Relaxed surfaces of MgTa2O6 (Pbcn)

Miller indices refer to the conventional cell with roughly a = 4.7 Å, b = 17.1 Å, c = 5.1 Å. A slab's termination, or an adsorbate's site, needn't be the most stable one. Unless it was free, the lattice is the bulk crystal's, which may come from another functional.

A (131) slab with OH added as an adsorbate (1 H, 12 Mg, 73 O and 24 Ta atoms, net moment 1 μB), relaxed in r2SCAN with the first 54 atoms held:
110
Lattice="6.9107 0 0 2.5923 19.884 0 0 0 23.3903" pbc="T T F"
O 6.323 14.46 6.29
O 6.761 1.172 6.353
O 3.064 7.632 6.375
O 3.62 14.402 6.435
O 5.361 5.462 6.468
O 4.063 0.785 6.726
O 7.412 7.415 6.698
O 8.31 12.363 6.663
O 4.438 18.971 6.839
O 1.914 4.941 6.977
O 6.232 16.991 7.136
Mg 3.641 5.939 7.192
O 5.321 11.917 7.201
Mg 3.294 12.543 7.155
Ta 4.882 15.429 7.235
Mg 5.321 2.258 7.315
Ta 6.96 5.679 7.277
Ta 1.918 8.659 7.3
O 3.31 10.163 7.298
O 8.324 18.538 7.289
Ta 6.312 19.022 7.378
Ta 6.915 13.12 7.483
Ta 2.89 19.815 7.549
O 6.884 3.59 7.682
O 7.051 9.833 7.717
Mg 8.182 16.534 7.749
Ta 5.179 10.088 7.928
Ta 1.813 3.192 8.046
O 3.788 3.371 8.135
O 3.405 16.541 8.162
O 1.677 1.344 8.358
O 4.989 8.167 8.411
O 8.091 14.626 8.376
O 5.341 14.405 8.685
O 5.971 1.006 8.926
O 2.153 7.875 8.942
O 6.723 6.033 9.123
O 3.078 12.639 9.256
O 6.228 19.176 9.255
O 4.128 5.753 9.415
O 7.254 12.465 9.381
O 3.455 18.959 9.518
O 5.037 10.622 9.705
O 1.865 3.865 9.777
O 8.167 17.181 9.794
Ta 5.323 7.293 10.035
Ta 8.611 13.806 10.037
Ta 3.319 17.168 9.991
Mg 2.228 0.53 10.152
Ta 3.932 3.993 10.171
Mg 7.079 10.701 10.28
O 5.748 3.46 10.385
O 2.14 10.133 10.411
O 5.238 16.81 10.357
O 3.743 1.901 10.519
O 6.855 8.432 10.539
O 3.08 15.134 10.478
Ta 5.559 1.372 10.709
Mg 5.141 14.578 10.684
Mg 7.277 4.825 10.753
Ta 3.492 11.453 10.834
Ta 6.774 17.919 10.837
Ta 1.867 8.079 10.898
O 0.721 1.483 11.136
O 3.927 8.061 11.098
O 7.195 14.676 11.233
O 1.725 6.28 11.372
O 7.949 19.498 11.446
O 4.884 12.751 11.484
O 5.861 6.056 11.637
O 2.133 12.59 11.636
O 5.347 19.199 11.764
O 3.526 4.333 11.97
O 3.004 17.435 11.958
O 6.777 10.821 12.213
O 0.933 3.956 12.547
O 4.014 10.619 12.514
O 7.174 17.142 12.492
O 1.781 8.688 12.73
O 5.68 2.023 12.753
O 5.013 15.359 12.794
Ta 0.711 2.11 12.876
Mg 3.903 8.714 13.141
Ta 7.004 15.189 13.181
Ta 2.28 5.418 13.339
O 2.578 1.69 13.373
Ta 5.205 12.107 13.374
O 2.05 15.04 13.444
Ta 3.461 16.361 13.368
Ta 5.763 6.214 13.512
Mg 8.458 18.972 13.511
Mg 4.155 3.109 13.596
O 3.758 6.698 13.595
Ta 5.12 19.537 13.584
Ta 7.213 9.791 13.666
Mg 1.931 12.605 13.691
O 6.812 13.319 13.662
O 0.588 0.285 13.807
O 5.855 8.241 13.763
O 7.641 6.256 14.042
O 5.433 4.567 14.172
O 3.817 12.892 14.191
O 4.56 17.761 14.208
O 6.763 19.521 14.343
O 1.587 10.792 14.469
O 2.74 4.198 14.553
O 5.79 10.783 14.598
O 2.334 17.4 14.638
O 6.72 15.933 14.902
H 6.409 16.779 15.235

A (131) slab with OH added as an adsorbate (1 H, 12 Mg, 73 O and 24 Ta atoms, net moment 1 μB), relaxed in r2SCAN with the first 54 atoms held:
110
Lattice="6.9107 0 0 2.5923 19.884 0 0 0 23.3903" pbc="T T F"
O 6.323 14.46 6.29
O 6.761 1.172 6.353
O 3.064 7.632 6.375
O 3.62 14.402 6.435
O 5.361 5.462 6.468
O 4.063 0.785 6.726
O 7.412 7.415 6.698
O 8.31 12.363 6.663
O 4.438 18.971 6.839
O 1.914 4.941 6.977
O 6.232 16.991 7.136
Mg 3.641 5.939 7.192
O 5.321 11.917 7.201
Mg 3.294 12.543 7.155
Ta 4.882 15.429 7.235
Mg 5.321 2.258 7.315
Ta 6.96 5.679 7.277
Ta 1.918 8.659 7.3
O 3.31 10.163 7.298
O 8.324 18.538 7.289
Ta 6.312 19.022 7.378
Ta 6.915 13.12 7.483
Ta 2.89 19.815 7.549
O 6.884 3.59 7.682
O 7.051 9.833 7.717
Mg 8.182 16.534 7.749
Ta 5.179 10.088 7.928
Ta 1.813 3.192 8.046
O 3.788 3.371 8.135
O 3.405 16.541 8.162
O 1.677 1.344 8.358
O 4.989 8.167 8.411
O 8.091 14.626 8.376
O 5.341 14.405 8.685
O 5.971 1.006 8.926
O 2.153 7.875 8.942
O 6.723 6.033 9.123
O 3.078 12.639 9.256
O 6.228 19.176 9.255
O 4.128 5.753 9.415
O 7.254 12.465 9.381
O 3.455 18.959 9.518
O 5.037 10.622 9.705
O 1.865 3.865 9.777
O 8.167 17.181 9.794
Ta 5.323 7.293 10.035
Ta 8.611 13.806 10.037
Ta 3.319 17.168 9.991
Mg 2.228 0.53 10.152
Ta 3.932 3.993 10.171
Mg 7.079 10.701 10.28
O 5.748 3.46 10.385
O 2.14 10.133 10.411
O 5.238 16.81 10.357
O 3.052 15.082 10.403
O 3.746 1.91 10.506
O 6.854 8.444 10.535
Mg 5.002 14.593 10.644
Ta 5.562 1.375 10.703
Mg 7.277 4.843 10.736
Ta 3.485 11.457 10.83
Ta 6.757 17.934 10.827
Ta 1.866 8.089 10.893
O 0.715 1.517 11.118
O 3.927 8.071 11.096
O 7.101 14.655 11.14
O 1.727 6.299 11.37
O 4.856 12.776 11.487
O 7.967 19.505 11.459
O 5.866 6.077 11.638
O 2.111 12.61 11.647
O 5.358 19.236 11.758
O 3.102 17.177 11.928
O 3.526 4.365 11.964
O 6.763 10.857 12.213
O 0.908 4.042 12.538
O 4.007 10.631 12.509
O 7.073 17.144 12.514
O 5.678 2.024 12.747
O 1.772 8.715 12.727
Ta 0.722 2.194 12.844
O 5.025 15.413 12.824
Ta 6.926 15.186 12.896
Mg 3.903 8.725 13.135
O 2.586 1.792 13.256
Ta 2.282 5.453 13.339
Ta 5.178 12.125 13.378
Ta 5.774 6.233 13.514
Mg 8.431 19.299 13.533
Mg 4.161 3.134 13.581
O 3.769 6.723 13.598
O 8.713 15.223 13.582
Ta 5.112 19.638 13.573
Ta 7.204 9.808 13.656
Mg 1.858 12.632 13.715
O 6.755 13.366 13.654
Ta 3.452 16.402 13.731
O 5.852 8.27 13.759
O 0.619 0.455 13.871
O 7.647 6.299 14.053
O 5.438 4.587 14.169
O 3.762 12.888 14.199
O 4.505 17.945 14.247
O 6.73 19.732 14.357
O 2.735 4.222 14.542
O 1.557 10.815 14.484
O 9.067 17.691 14.528
O 5.772 10.811 14.592
H 3.973 14.428 15.274
O 3.945 15.397 15.269

A (131) slab (12 Mg, 72 O and 24 Ta atoms), relaxed in r2SCAN with the first 54 atoms held:
108
Lattice="6.9107 0 0 2.5923 19.884 0 0 0 23.3903" pbc="T T F"
O 6.323 14.46 6.29
O 6.761 1.172 6.353
O 3.064 7.632 6.375
O 3.62 14.402 6.435
O 5.361 5.462 6.468
O 4.063 0.785 6.726
O 7.412 7.415 6.698
O 8.31 12.363 6.663
O 4.438 18.971 6.839
O 1.914 4.941 6.977
O 6.232 16.991 7.136
Mg 3.641 5.939 7.192
O 5.321 11.917 7.201
Mg 3.294 12.543 7.155
Ta 4.882 15.429 7.235
Mg 5.321 2.258 7.315
Ta 6.96 5.679 7.277
Ta 1.918 8.659 7.3
O 3.31 10.163 7.298
O 8.324 18.538 7.289
Ta 6.312 19.022 7.378
Ta 6.915 13.12 7.483
Ta 2.89 19.815 7.549
O 6.884 3.59 7.682
O 7.051 9.833 7.717
Mg 8.182 16.534 7.749
Ta 5.179 10.088 7.928
Ta 1.813 3.192 8.046
O 3.788 3.371 8.135
O 3.405 16.541 8.162
O 1.677 1.344 8.358
O 4.989 8.167 8.411
O 8.091 14.626 8.376
O 5.341 14.405 8.685
O 5.971 1.006 8.926
O 2.153 7.875 8.942
O 6.723 6.033 9.123
O 3.078 12.639 9.256
O 6.228 19.176 9.255
O 4.128 5.753 9.415
O 7.254 12.465 9.381
O 3.455 18.959 9.518
O 5.037 10.622 9.705
O 1.865 3.865 9.777
O 8.167 17.181 9.794
Ta 5.323 7.293 10.035
Ta 8.611 13.806 10.037
Ta 3.319 17.168 9.991
Mg 2.228 0.53 10.152
Ta 3.932 3.993 10.171
Mg 7.079 10.701 10.28
O 5.748 3.46 10.385
O 2.14 10.133 10.411
O 5.238 16.81 10.357
O 3.755 1.907 10.506
O 6.857 8.44 10.534
O 3.044 15.118 10.48
Mg 5.015 14.55 10.61
Ta 5.571 1.374 10.719
Mg 7.275 4.836 10.739
Ta 1.865 8.081 10.9
Ta 3.484 11.444 10.853
Ta 6.772 17.958 10.855
O 0.727 1.5 11.114
O 3.928 8.068 11.096
O 7.057 14.628 11.184
O 1.729 6.291 11.372
O 4.84 12.785 11.509
O 7.967 19.497 11.474
O 5.868 6.074 11.636
O 2.105 12.612 11.634
O 5.371 19.216 11.766
O 3.028 17.38 11.948
O 3.532 4.358 11.964
O 6.753 10.846 12.205
O 0.915 4.02 12.533
O 4.004 10.623 12.514
O 7.104 17.083 12.479
O 1.78 8.709 12.729
O 5.714 1.993 12.756
Ta 0.778 2.172 12.845
Ta 6.912 15.162 12.962
Mg 3.913 8.715 13.141
O 2.618 1.773 13.212
O 5.039 15.416 13.169
Ta 2.295 5.433 13.342
Ta 5.179 12.129 13.407
Ta 5.784 6.227 13.513
Mg 4.182 3.106 13.576
O 3.772 6.711 13.602
O 8.782 15.085 13.589
Ta 3.26 16.59 13.588
Ta 5.132 19.566 13.613
Ta 7.212 9.821 13.655
Mg 1.888 12.708 13.735
O 6.771 13.335 13.69
Mg 8.452 19.309 13.697
O 5.864 8.258 13.753
O 0.676 0.422 13.913
O 7.657 6.277 14.052
O 5.441 4.579 14.163
O 3.783 12.885 14.228
O 4.678 17.831 14.194
O 6.731 19.78 14.421
O 2.743 4.193 14.539
O 1.562 10.85 14.454
O 9.025 17.615 14.515
O 5.771 10.789 14.6

A (131) slab (12 Mg, 72 O and 24 Ta atoms), relaxed in HSE06+D4 with the first 54 atoms held:
108
Lattice="6.9107 0 0 2.5923 19.884 0 0 0 23.3903" pbc="T T F"
O 6.323 14.46 6.29
O 6.761 1.172 6.353
O 3.064 7.632 6.375
O 3.62 14.402 6.435
O 5.361 5.462 6.468
O 4.063 0.785 6.726
O 7.412 7.415 6.698
O 8.31 12.363 6.663
O 4.438 18.971 6.839
O 1.914 4.941 6.977
O 6.232 16.991 7.136
Mg 3.641 5.939 7.192
O 5.321 11.917 7.201
Mg 3.294 12.543 7.155
Ta 4.882 15.429 7.235
Mg 5.321 2.258 7.315
Ta 6.96 5.679 7.277
Ta 1.918 8.659 7.3
O 3.31 10.163 7.298
O 8.324 18.538 7.289
Ta 6.312 19.022 7.378
Ta 6.915 13.12 7.483
Ta 2.89 19.815 7.549
O 6.884 3.59 7.682
O 7.051 9.833 7.717
Mg 8.182 16.534 7.749
Ta 5.179 10.088 7.928
Ta 1.813 3.192 8.046
O 3.788 3.371 8.135
O 3.405 16.541 8.162
O 1.677 1.344 8.358
O 4.989 8.167 8.411
O 8.091 14.626 8.376
O 5.341 14.405 8.685
O 5.971 1.006 8.926
O 2.153 7.875 8.942
O 6.723 6.033 9.123
O 3.078 12.639 9.256
O 6.228 19.176 9.255
O 4.128 5.753 9.415
O 7.254 12.465 9.381
O 3.455 18.959 9.518
O 5.037 10.622 9.705
O 1.865 3.865 9.777
O 8.167 17.181 9.794
Ta 5.323 7.293 10.035
Ta 8.611 13.806 10.037
Ta 3.319 17.168 9.991
Mg 2.228 0.53 10.152
Ta 3.932 3.993 10.171
Mg 7.079 10.701 10.28
O 5.748 3.46 10.385
O 2.14 10.133 10.411
O 5.238 16.81 10.357
O 3.76 1.917 10.497
O 6.856 8.432 10.527
O 3.043 15.114 10.468
Mg 5.011 14.533 10.594
Ta 5.569 1.375 10.71
Mg 7.272 4.836 10.726
Ta 3.482 11.44 10.834
Ta 6.77 17.957 10.842
Ta 1.861 8.078 10.888
O 0.719 1.502 11.101
O 3.923 8.065 11.082
O 7.06 14.623 11.176
O 1.728 6.295 11.363
O 4.833 12.78 11.492
O 7.957 19.502 11.459
O 5.863 6.076 11.62
O 2.107 12.608 11.615
O 5.374 19.22 11.752
O 3.037 17.367 11.936
O 3.527 4.364 11.952
O 6.749 10.845 12.191
O 0.918 4.022 12.51
O 4.006 10.624 12.49
O 7.099 17.077 12.455
O 5.717 2.005 12.734
O 1.772 8.71 12.706
Ta 0.772 2.18 12.822
Ta 6.919 15.164 12.949
Mg 3.911 8.716 13.109
O 2.608 1.776 13.189
O 5.054 15.427 13.182
Ta 2.287 5.437 13.319
Ta 5.178 12.127 13.379
Mg 4.174 3.115 13.545
Ta 5.772 6.227 13.492
O 3.767 6.712 13.575
Ta 7.2 9.814 13.632
O 8.777 15.113 13.57
Ta 3.276 16.595 13.577
Ta 5.134 19.583 13.588
O 5.856 8.256 13.722
Mg 1.885 12.668 13.701
O 6.772 13.332 13.656
Mg 8.455 19.31 13.689
O 0.673 0.431 13.875
O 7.644 6.273 14.02
O 5.431 4.583 14.133
O 3.775 12.874 14.185
O 4.679 17.853 14.166
O 1.551 10.828 14.433
O 6.732 19.794 14.386
O 2.735 4.199 14.509
O 9.043 17.623 14.492
O 5.765 10.784 14.567

A (131) slab with OH added as an adsorbate (1 H, 12 Mg, 73 O and 24 Ta atoms, net moment 1 μB), relaxed in HSE06+D4 with the first 54 atoms held:
110
Lattice="6.9107 0 0 2.5923 19.884 0 0 0 23.3903" pbc="T T F"
O 6.323 14.46 6.29
O 6.761 1.172 6.353
O 3.064 7.632 6.375
O 3.62 14.402 6.435
O 5.361 5.462 6.468
O 4.063 0.785 6.726
O 7.412 7.415 6.698
O 8.31 12.363 6.663
O 4.438 18.971 6.839
O 1.914 4.941 6.977
O 6.232 16.991 7.136
Mg 3.641 5.939 7.192
O 5.321 11.917 7.201
Mg 3.294 12.543 7.155
Ta 4.882 15.429 7.235
Mg 5.321 2.258 7.315
Ta 6.96 5.679 7.277
Ta 1.918 8.659 7.3
O 3.31 10.163 7.298
O 8.324 18.538 7.289
Ta 6.312 19.022 7.378
Ta 6.915 13.12 7.483
Ta 2.89 19.815 7.549
O 6.884 3.59 7.682
O 7.051 9.833 7.717
Mg 8.182 16.534 7.749
Ta 5.179 10.088 7.928
Ta 1.813 3.192 8.046
O 3.788 3.371 8.135
O 3.405 16.541 8.162
O 1.677 1.344 8.358
O 4.989 8.167 8.411
O 8.091 14.626 8.376
O 5.341 14.405 8.685
O 5.971 1.006 8.926
O 2.153 7.875 8.942
O 6.723 6.033 9.123
O 3.078 12.639 9.256
O 6.228 19.176 9.255
O 4.128 5.753 9.415
O 7.254 12.465 9.381
O 3.455 18.959 9.518
O 5.037 10.622 9.705
O 1.865 3.865 9.777
O 8.167 17.181 9.794
Ta 5.323 7.293 10.035
Ta 8.611 13.806 10.037
Ta 3.319 17.168 9.991
Mg 2.228 0.53 10.152
Ta 3.932 3.993 10.171
Mg 7.079 10.701 10.28
O 5.748 3.46 10.385
O 2.14 10.133 10.411
O 5.238 16.81 10.357
O 3.751 1.909 10.514
O 6.857 8.425 10.533
O 3.074 15.136 10.466
Ta 5.561 1.37 10.704
Mg 5.138 14.57 10.672
Mg 7.283 4.819 10.758
Ta 3.493 11.453 10.818
Ta 6.77 17.919 10.825
Ta 1.87 8.089 10.891
O 0.714 1.477 11.135
O 3.926 8.063 11.087
O 7.196 14.667 11.221
O 1.731 6.296 11.381
O 7.944 19.5 11.438
O 4.877 12.748 11.466
O 5.857 6.073 11.642
O 2.136 12.589 11.619
O 5.353 19.198 11.754
O 3.013 17.43 11.945
O 3.523 4.342 11.96
O 6.773 10.825 12.201
O 4.016 10.625 12.494
O 7.157 17.13 12.468
O 0.946 3.944 12.552
O 5.687 2.018 12.744
O 1.776 8.702 12.714
O 5.006 15.358 12.773
Ta 0.716 2.102 12.872
Mg 3.903 8.724 13.118
Ta 7.01 15.191 13.161
Ta 2.286 5.425 13.337
Ta 5.204 12.113 13.348
O 2.577 1.681 13.352
O 2.042 15.077 13.43
Ta 3.478 16.367 13.351
Ta 5.755 6.228 13.514
Mg 8.454 19.008 13.505
Mg 4.159 3.118 13.567
O 3.756 6.71 13.59
Ta 7.205 9.793 13.649
O 6.811 13.322 13.629
Ta 5.124 19.533 13.569
Mg 1.93 12.578 13.663
O 0.596 0.286 13.796
O 5.852 8.249 13.75
O 7.638 6.251 14.027
O 5.426 4.579 14.151
O 3.811 12.89 14.153
O 4.554 17.766 14.18
O 6.758 19.524 14.327
O 2.75 4.202 14.537
O 1.576 10.784 14.454
O 5.784 10.789 14.567
O 2.312 17.416 14.615
O 6.69 15.917 14.875
H 6.354 16.751 15.207
